LaGaAsBi (C2221)

This crystal was built from LaGaSbBi (C2221; itself a constructed crystal) by replacing Sb by As.

Method
r2SCAN: meta-GGA DFT (VASP), gave the structure
PBEsol: plane-wave DFT (VASP), relaxed for itself
PET-MAD-S 1.6: machine-learned potential, relaxed for itself

Computing times, on virtual CPUs of a shared Intel Xeon server
Method | k-points | One run
r2SCAN (VASP) | 8×8×8 | not given
r2SCAN (GPAW) | 8×8×8 | 87 min on 8 CPUs
PBEsol (VASP) | 8×8×8 | not given
revTPSS (VASP) | 8×8×8 | not given
r2SCAN-L (VASP) | 8×8×8 | not given
HSE06 (VASP) | 8×8×8 | not given
PET-MAD-S 1.6 | n/a | under 1 s on 1 CPU
One run is the wall time to compute the 8-atom cell from scratch, at fixed geometry with those k-points, plus any analysis of its bands, orbitals and charges, which differs between methods. HSE06 (VASP) takes its exact exchange from every second k-point along each axis.

The density of states is a broadened average over interpolated bands, and can be 20% or more from the value at the Fermi level itself.

Structure
The crystal is orthorhombic (C2221). Its primitive cell in POSCAR format:
LaGaAsBi
1.0
4.3099 0 0
0 0 4.3312
2.155 -11.4542 0
Ga As La Bi
2 2 2 2
Direct
0.1786 0.5 0
0.8214 0 0
0.4155 0.75 0.1689
0.5845 0.25 0.8311
0.1295 0.75 0.7411
0.8705 0.25 0.2589
0.7502 0.75 0.4997
0.2498 0.25 0.5003

Properties
Method | Formation energy (eV/atom) | Volume per atom (Å³) | Bulk modulus (GPa) | Density of states at E_F (states/eV per atom)
r2SCAN | −0.830 | 26.73 | n/a | 0.03
PBEsol | −0.713 | 25.81 | n/a | 0.05
PET-MAD-S 1.6 | −0.810 | 26.67 | 60 | n/a

It has no band gap in r2SCAN. It has none in HSE06 either. With 11×11×11 k-points in place of 8×8×8, r2SCAN gives a density of states at E_F of 0.08 states/eV per atom.

Stability
At 0 K, PET-MAD-S 1.6 finds no imaginary vibration in a supercell of 32 atoms.